Relaxed structures: amorphous In64Ga18Ge18 oxide

A learned potential made each cell by melting and quenching, and DFT then relaxed it at 0 K.

A cell of the glass, with its volume free (Ga7Ge7In25O62), relaxed in r2SCAN+rVV10:
101
Lattice="10.881 0 0 0 10.881 0 0 0 10.881" pbc="T T T"
O 6.27 10.86 0.026
O 2.825 5.788 0.245
O 1.075 10.804 0.292
In 2.644 3.736 0.475
O 1.247 8.134 0.46
O 9.612 1.292 0.57
Ga 4.601 10.373 0.724
Ge 0.114 9.417 0.793
In 8.55 2.995 1.046
Ga 10.192 5.9 1.02
O 4.388 8.589 1.221
In 8.099 10.728 1.156
O 1.026 2.534 1.259
O 6.474 3.742 1.561
O 5.816 6.483 1.662
O 8.73 6.663 1.787
In 2.514 7.203 1.808
O 0.695 5.916 2.211
O 4.35 0.386 2.296
O 3.805 3.495 2.313
O 7.331 9.224 2.308
O 7.598 1.489 2.49
O 10.41 9.378 2.452
Ga 5.847 8.101 2.599
In 5.559 2.098 2.692
O 9.149 4.054 2.77
In 7.259 5.355 2.783
Ga 0.942 1.999 3
In 8.762 8.094 3.365
O 2.314 8.662 3.388
O 3.182 6.171 3.482
O 10.267 1.276 3.601
Ge 3.114 4.406 3.632
Ga 3.588 10.182 3.656
O 1.961 0.605 3.756
O 1.526 3.59 3.841
In 10.81 5.019 3.98
O 6.894 7.093 4.012
O 4.863 8.823 3.958
In 8.686 2.464 4.335
In 0.239 10.256 4.288
O 7.128 4.164 4.633
O 5.413 1.817 4.711
O 9.525 6.543 4.719
Ge 2.409 7.592 4.884
O 9.473 9.198 5.017
O 3.863 4.207 5.16
O 1.356 6.17 5.41
O 9.96 3.798 5.488
O 3.679 10.581 5.46
In 5.734 7.833 5.663
O 1.258 8.783 5.66
In 2.23 1.057 5.918
O 6.79 9.588 5.941
In 5.63 3.413 6.033
In 8.457 5.205 6.049
O 8.039 1.487 6.141
O 3.708 7.266 6.061
In 5.529 0.28 6.183
O 0.209 0.446 6.238
In 10.555 7.577 6.287
In 8.605 10.371 6.505
In 2.955 5.267 6.766
O 2.45 2.791 7.04
O 6.898 6.657 6.989
O 7.248 4.03 7.446
O 4.868 4.875 7.417
O 9.758 6.103 7.545
O 5.336 1.852 7.585
O 9.738 8.965 7.773
O 2.546 0.144 7.905
In 0.685 3.154 7.989
O 4.972 9.827 7.973
In 0.466 10.373 8.1
In 7.991 2.154 8.232
Ge 6.398 5.445 8.217
O 1.604 5.191 8.333
O 7.809 0.064 8.444
O 9.646 3.605 8.371
O 1.66 8.745 8.554
Ge 3.351 9.487 8.74
In 3.625 1.733 8.843
O 10.647 1.232 8.98
Ge 9.553 5.189 9.177
Ga 6.374 10.091 9.189
O 3.781 7.799 9.339
O 7.926 5.894 9.37
In 8.768 7.963 9.374
In 1.781 6.879 9.582
O 6.778 8.36 9.722
O 1.723 2.543 9.806
O 5.551 5.292 9.81
O 10.433 6.626 10.036
O 7.393 2.805 10.111
O 3.629 10.683 10.097
O 4.325 2.756 10.531
Ge 0.377 1.494 10.705
Ga 5.891 3.68 10.667
In 5.268 7.177 10.674
O 9.449 9.391 10.804
O 9.84 4.38 10.857

A cell of the glass, with its volume free (Ga7Ge7In25O62), relaxed in r2SCAN+rVV10:
101
Lattice="10.8598 0 0 0 10.8598 0 0 0 10.8598" pbc="T T T"
In 8.012 2.39 0.085
Ge 4.18 8.065 0.111
O 2.525 8.677 0.081
O 9.304 0.804 0.225
O 0.115 9.725 0.158
O 0.997 1.956 0.344
O 8.286 8.862 0.289
In 2.379 0.295 0.431
O 4.179 6.328 0.598
Ge 0.854 3.615 0.91
O 2.528 4.168 1.036
O 6.304 1.927 1.115
Ge 9.341 10.064 1.069
In 9.196 5.581 1.247
O 3.921 1.451 1.308
O 7.119 6.416 1.379
O 4.884 9.033 1.378
O 8.555 3.575 1.742
In 1.05 8.431 1.713
O 10.702 6.773 1.986
O 5.186 4.408 2.213
O 7.773 10.472 2.172
In 6.68 8.458 2.257
O 2.069 10.309 2.298
Ga 3.913 6.113 2.462
O 0.274 3.736 2.571
O 10.115 9.392 2.6
O 2.812 7.681 2.732
In 6.146 0.839 2.796
In 3.715 3.041 2.756
Ga 6.654 5.322 2.944
Ga 3.558 9.35 3.146
Ga 9.396 2.776 3.23
O 10.226 1.107 3.443
O 8.486 5.719 3.428
O 5.405 6.723 3.491
O 5.304 9.922 3.623
In 9.642 7.519 3.729
O 3.118 5.009 3.789
In 1.332 0.598 4.049
O 7.722 1.9 3.992
O 7.817 8.468 3.957
In 8.646 10.655 4.148
O 2.347 2.401 4.206
In 1.026 4.861 4.213
O 5.032 1.799 4.314
O 2.893 10.15 4.733
O 9.785 3.829 4.766
O 6.69 4.53 4.767
O 0.387 6.754 4.803
Ga 6.41 2.713 5.236
In 4.669 5.613 5.311
Ga 8.438 5.108 5.358
O 9.781 9.513 5.505
In 4.767 10.788 5.544
O 7.093 10.441 5.7
O 8.738 6.856 5.978
O 0.398 1.1 6.065
O 1.279 4.023 6.147
In 7.233 8.334 6.053
In 2.933 2.775 6.332
O 4.804 3.714 6.32
O 5.554 7.186 6.354
O 2.967 6.143 6.548
In 10.265 2.953 6.61
In 10.633 7.452 6.695
Ge 10.627 10.446 6.74
O 6.815 2.02 6.901
O 3.334 0.918 7.004
O 8.486 4.262 7.052
O 0.962 9.219 7.058
O 5.215 10.225 7.522
Ge 1.858 5.255 7.654
O 0.128 5.629 7.712
In 7.222 0.106 7.848
O 9.567 0.131 8.046
In 4.277 7.215 7.972
O 7.668 8.89 8.081
In 6.103 3.45 8.216
O 3.173 8.929 8.337
Ge 3.628 10.635 8.333
O 2.468 3.748 8.366
O 10.198 2.811 8.66
O 5.189 5.33 8.804
O 10.327 7.973 8.764
In 9.422 4.788 8.91
O 2.444 6.335 9.083
O 1.789 0.101 9.216
In 1.274 8.763 9.21
Ga 8.666 8.219 9.456
In 10.77 1.063 9.578
O 6.691 1.254 9.561
O 5.394 7.876 9.721
O 4.669 2.936 9.782
O 7.499 4.032 9.786
O 8.496 6.401 9.925
O 4.224 0.097 10.027
In 3.456 4.654 10.053
In 6.454 5.985 10.308
Ge 5.164 1.509 10.666
O 10.599 4.587 10.804

A cell of the glass, with its volume free (Ga7Ge7In25O62), relaxed in r2SCAN+rVV10:
101
Lattice="10.916 0 0 0 10.916 0 0 0 10.916" pbc="T T T"
O 6.944 3.511 0.019
O 9.932 2.168 0.051
O 0.989 4.492 0.11
Ga 10.656 0.416 0.209
In 5.205 10.028 0.165
O 2.706 1.96 0.318
O 2.368 7.029 0.625
In 4.908 2.702 0.763
Ge 1.926 3.352 1.038
In 8.19 4.812 1.04
Ga 8.908 7.932 1.042
O 10.543 7.164 1.334
O 3.441 9.487 1.328
O 3.42 4.189 1.401
O 5.11 5.951 1.548
O 7.489 0.871 1.674
O 6.298 9.186 1.721
O 0.665 10.729 1.688
O 7.799 6.687 1.771
O 8.986 9.352 2.284
O 1.048 2.95 2.464
Ge 7.453 10.243 2.533
O 3.827 1.449 2.636
O 5.935 3 2.717
O 8.858 3.803 2.667
Ga 3.732 5.515 2.795
In 6.07 7.253 2.839
In 2.63 10.633 2.864
O 1.847 5.489 3.131
In 0.664 7.083 3.074
O 9.672 1.165 3.401
In 7.732 2.112 3.424
In 10.614 10.15 3.5
Ge 0.195 2.098 3.684
Ge 4.632 2.493 3.82
O 4.191 7.048 3.803
O 1.389 8.854 3.792
O 7.054 0.132 4.047
O 3.922 4.098 4.121
O 7.113 8.526 4.215
O 1.232 0.785 4.308
O 9.882 6.688 4.398
In 9.038 4.716 4.499
O 7.362 6.055 4.66
O 3.761 9.995 4.675
O 10.896 3.439 4.862
In 1.96 4.389 4.899
Ge 8.454 7.626 5.057
O 9.502 9.303 5.148
O 5.027 1.59 5.253
O 7.947 3.102 5.262
In 3.058 8.044 5.325
In 5.852 9.883 5.371
O 2.012 6.179 5.902
In 3.382 0.712 6.206
O 2.395 2.814 6.163
O 5.034 7.694 6.349
O 9.641 1.099 6.375
In 6.24 5.921 6.454
Ge 9.077 10.382 6.507
O 8.154 7.504 6.786
O 7.377 10.445 6.844
In 0.581 2.026 6.924
Ga 8.431 2.835 7.015
O 5.149 4.325 7.137
O 1.641 0.231 7.238
O 1.86 8.461 7.175
O 4.787 10.195 7.185
O 7.878 4.681 7.449
Ga 1.597 6.682 7.641
O 10.078 3.325 7.657
In 3.336 3.815 7.992
O 9.834 9.614 7.951
O 4.076 1.731 8.089
In 5.89 0.662 8.282
In 5.293 8.281 8.323
Ga 0.912 9.69 8.289
O 7.396 2.122 8.46
In 8.729 6.341 8.521
O 10.906 6.26 8.477
O 1.556 2.866 8.735
O 6.448 6.452 8.719
O 2.789 5.79 8.754
In 6.37 4.188 8.911
Ga 8.488 9.487 9.311
O 6.606 9.682 9.339
In 2.543 1.059 9.38
O 0.645 0.205 9.558
In 10.651 3.591 9.604
O 1.232 8.53 9.822
O 3.463 10.133 9.759
O 4.525 3.979 9.908
O 8.879 7.884 10.097
O 9.296 5.127 10.233
O 4.399 7.911 10.18
O 5.698 1.07 10.516
In 0.541 6.546 10.504
O 8.945 10.667 10.608
In 7.889 1.61 10.662
In 3.96 5.863 10.655
Ge 2.776 8.674 10.752

A cell of the glass, with its volume free (Ga7Ge7In25O62), relaxed in r2SCAN+rVV10:
101
Lattice="10.8284 0 0 0 10.8284 0 0 0 10.8284" pbc="T T T"
In 7.033 0.919 0.042
Ga 3.968 2.035 0.091
O 1.573 5.901 0.111
O 2.078 9.001 0.176
In 4.058 9.778 0.309
O 5.772 2.511 0.498
O 1.044 3.182 0.713
O 6.159 10.039 0.916
O 8.86 1.227 0.985
O 9.158 4.678 1.036
O 7.187 7.483 0.963
O 8.817 9.435 1.051
O 0.317 0.029 1.342
O 3.338 0.691 1.326
O 6.349 5.053 1.391
O 3.592 3.313 1.617
In 0.185 6.057 1.704
In 5.048 6.853 1.738
Ga 7.936 5.95 2.016
Ge 7.257 9.026 1.97
O 3.946 8.579 2.114
Ge 1.937 3.371 2.223
In 1.639 9.318 2.224
In 9.024 2.815 2.305
Ge 9.655 10.57 2.363
In 5.536 3.561 2.595
O 9.362 6.849 2.765
O 1.267 7.394 2.931
O 1.498 4.861 2.967
O 7.17 2.449 3.216
O 7.998 10.136 3.215
O 4.424 5.56 3.331
O 6.359 7.954 3.262
In 3.501 0.948 3.358
O 9.802 1.18 3.527
O 10.648 9.54 3.455
O 1.793 2.26 3.649
O 5.36 0.158 3.709
O 9.891 3.955 3.73
O 7.38 5.257 3.828
In 4.792 9.106 4.141
O 2.684 9.976 4.074
O 4.386 2.706 4.158
In 2.522 6.317 4.214
In 10.251 7.776 4.427
In 7.141 0.771 4.544
Ge 8.779 4.682 4.831
In 5.696 6.14 4.906
Ga 10.272 0.908 5.317
Ga 1.77 3.126 5.338
O 4.022 7.517 5.273
O 9.769 5.962 5.548
O 1.187 7.47 5.64
O 2.058 4.903 5.818
Ge 4.794 2.726 5.855
O 6.374 9.5 5.956
O 8.579 0.887 6.058
O 0.225 2.493 6.08
O 5.066 4.444 6.146
O 9.247 8.776 6.131
In 2.283 9.175 6.058
O 8.061 3.83 6.192
O 7.16 6.748 6.243
O 5.978 1.568 6.324
O 0.49 10.526 6.255
O 3.162 2.541 6.609
Ge 7.609 8.426 6.626
O 3.779 10.456 6.805
In 0.426 5.928 7.042
In 7.695 1.972 7.648
In 3.446 4.679 7.617
Ga 10.547 9.316 7.573
In 7.434 5.215 7.685
In 5.544 10.165 7.899
In 10.773 2.907 8.115
O 5.226 5.839 8.239
O 10.566 7.484 8.173
O 1.615 9.322 8.173
In 2.523 0.405 8.278
O 7.278 8.588 8.338
O 1.456 4.376 8.41
O 9.692 4.772 8.358
O 2.761 6.708 8.405
O 6.647 3.512 8.614
O 6.889 0.485 8.895
O 9.252 1.978 9.094
Ge 4.334 7.064 9.136
O 1.158 1.557 9.201
O 9.783 9.815 9.201
O 4.664 8.759 9.302
O 4.106 0.602 9.648
O 7.611 5.991 9.634
O 3.676 3.61 9.744
In 1.197 7.683 9.704
In 8.512 8.262 10.028
Ga 9.296 5.366 10.079
In 5.809 4.524 10.203
In 10.428 0.632 10.309
Ga 1.98 4.277 10.254
O 4.471 6.245 10.691
O 10.062 6.977 10.711

A cell of the glass, with its volume free (Ga7Ge7In25O62), relaxed in r2SCAN+rVV10:
101
Lattice="11.0716 0 0 0 11.0716 0 0 0 11.0716" pbc="T T T"
Ge 1.119 7.056 0.069
O 0.983 1.505 0.25
O 9.035 6.324 0.189
Ge 8.704 4.617 0.392
O 1.97 9.874 0.456
In 0.829 3.48 0.686
O 5.928 2.487 0.799
O 10.074 9.612 0.793
In 4.583 7.542 0.889
In 2.675 0.727 1.316
In 8.333 8.102 1.299
In 7.024 0.842 1.428
O 0.683 7.69 1.647
Ge 0.602 9.522 1.646
O 9.081 1.074 1.844
O 2.812 2.944 1.862
O 6.364 7.385 1.95
O 8.242 4.351 2.087
O 7.483 9.957 2.138
In 4.924 2.888 2.544
O 3.514 7.056 2.568
O 4.404 0.837 2.682
O 0.245 3.542 2.681
O 1.387 10.793 2.726
In 9.403 2.724 3.044
Ga 9.084 10.736 3.098
O 5.182 4.751 3.321
O 8.471 7.376 3.252
O 10.448 9.452 3.299
O 6.957 2.04 3.435
In 7.133 5.68 3.393
Ga 1.89 3.241 3.467
In 6.574 8.737 3.831
Ge 4.021 6.126 3.929
O 2.616 4.812 4.144
O 9.914 0.94 4.341
In 3.854 0.309 4.601
O 5.615 6.858 4.607
O 7.813 10.393 4.593
O 2.196 1.859 4.66
In 9.856 7.949 4.676
O 4.897 9.553 4.708
In 0.607 10.925 4.742
Ga 7.112 1.026 4.937
O 9.666 3.339 5.013
O 10.958 6.319 5.105
O 7.807 5.31 5.372
Ga 1.588 5.732 5.422
O 3.072 6.868 5.404
O 2.382 10.319 5.601
O 5.533 0.976 5.883
O 8.013 8.107 5.865
O 10.659 9.446 6.032
Ge 9.711 2.03 6.206
In 9.657 5.011 6.272
In 3.689 8.8 6.267
O 8.228 1.081 6.493
O 0.933 4.346 6.481
In 6.61 6.589 6.502
O 0.146 1.186 6.568
In 1.797 2.413 6.727
In 8.588 9.955 6.682
O 3.777 2.718 7.059
O 5.109 7.79 7.522
Ge 5.655 0.463 7.605
O 9.374 3.211 7.589
O 5.629 4.921 7.633
O 4.187 10.653 7.834
O 6.876 10.254 7.913
O 10.287 5.973 8.014
O 2.451 8.444 8.002
In 0.532 9.22 7.956
Ge 4.146 4.039 8.081
O 2.852 5.285 8.161
O 7.464 6.683 8.494
O 9.564 9.272 8.458
O 6.091 1.864 8.61
In 0.779 4.815 8.643
O 1.322 2.84 8.824
O 1.401 10.905 8.785
In 3.662 7.02 8.941
O 9.915 0.961 9.178
In 6.29 8.581 9.154
In 8.339 2.325 9.252
Ga 6.372 5.314 9.334
In 9.318 7.275 9.313
Ga 0.604 1.295 9.534
In 3.143 10.21 9.663
O 4.584 3.839 9.776
O 0.272 7.815 9.802
Ga 5.121 2.13 10.247
O 7.53 4.151 10.16
O 5.376 6.568 10.187
In 9.108 10.465 10.246
O 7.93 8.684 10.419
O 4.706 9.064 10.422
O 7.539 0.734 10.484
O 3.849 0.889 10.621
O 0.853 5.305 10.771
O 2.825 7.106 10.837
O 9.862 3.417 10.983

A cell of the glass, with its volume free (Ga7Ge7In25O62), relaxed in r2SCAN+rVV10:
101
Lattice="10.7671 0 0 0 10.7671 0 0 0 10.7671" pbc="T T T"
In 7.357 2.066 0.122
O 4.549 1.618 0.241
O 1.598 3.024 0.158
O 1.164 6.238 0.18
O 9.624 3.876 0.456
O 6.568 4.189 0.527
Ge 2.305 7.567 0.567
In 4.538 5.066 0.71
O 8.918 9.283 0.813
O 6.579 0.254 0.929
O 6.744 7.009 0.963
O 10.714 1.028 1.081
Ga 3.08 2.295 1.126
O 4.38 9.518 1.225
In 10.41 5.649 1.55
O 7.899 1.962 2.143
O 3.67 3.721 2.138
O 2.284 1.071 2.183
O 2.43 8.09 2.226
In 5.708 8.251 2.333
In 6.994 5.523 2.53
O 4.772 6.285 2.534
O 10.214 7.421 2.662
Ge 6.761 0.746 2.824
In 8.916 8.937 2.83
Ga 0.462 0.926 2.92
In 3.382 10.265 2.933
O 9.052 5.026 3.11
O 1.269 5.557 3.106
O 5.048 1.067 3.234
O 7.026 9.814 3.191
O 10.734 2.633 3.518
O 7.36 7.362 3.54
O 9.686 10.732 3.64
O 6.535 3.902 3.693
In 3.028 6.811 3.715
In 8.62 3.088 3.815
In 4.681 3.045 3.917
O 1.494 10.321 3.92
O 4.512 8.861 4.146
In 1.515 3.872 4.208
In 10.156 6.358 4.464
O 7.488 1.383 4.614
O 2.824 2.385 4.756
O 3.554 5.141 4.915
Ga 8.831 0.161 5.303
O 10.633 8.219 5.255
In 6.819 7.791 5.437
Ge 1.107 9.495 5.412
O 2.401 8.093 5.487
O 0.757 5.299 5.767
O 8.642 3.799 5.93
O 6.237 5.81 5.94
O 7.964 9.437 6.005
O 8.661 6.719 6.099
O 5.042 3.28 6.187
In 4.187 9.615 6.212
Ga 2.204 1.69 6.327
O 0.448 2.251 6.323
Ge 4.718 5.013 6.255
O 10.523 10.371 6.345
O 2.357 10.597 6.445
In 6.916 2.398 6.639
O 5.35 0.601 6.888
Ga 7.812 5.269 6.944
O 8.408 1.015 7.03
O 5.714 8.517 7.04
In 10.504 4.042 7.085
In 2.037 6.729 7.109
In 9.558 8.415 7.094
O 3.954 5.879 7.565
In 10.267 1.095 7.893
O 2.763 2.509 7.927
In 6.928 10.288 7.932
O 6.988 4.015 8.097
O 3.146 8.409 8.055
O 0.397 7.591 8.165
O 9.384 5.259 8.309
O 1.375 5.107 8.496
In 4.569 1.952 8.77
In 4.953 7.473 8.786
O 8.76 9.376 8.794
O 0.3 2.87 8.947
O 6.914 6.701 8.878
O 0.834 0.033 9.012
Ga 2.329 9.739 9.03
O 6.516 1.413 9.089
Ge 2.073 3.628 9.23
Ga 10.728 6.249 9.365
O 3.848 10.726 9.361
O 5.99 9.295 9.721
O 3.769 3.911 9.801
In 7.832 5.029 9.839
O 9.223 1.437 9.892
In 7.795 8.113 10.291
In 10.341 10.152 10.519
O 9.296 6.491 10.581
O 3.804 6.902 10.585
O 1.584 8.978 10.582
Ge 10.535 2.452 10.726
Ge 5.086 10.582 10.755
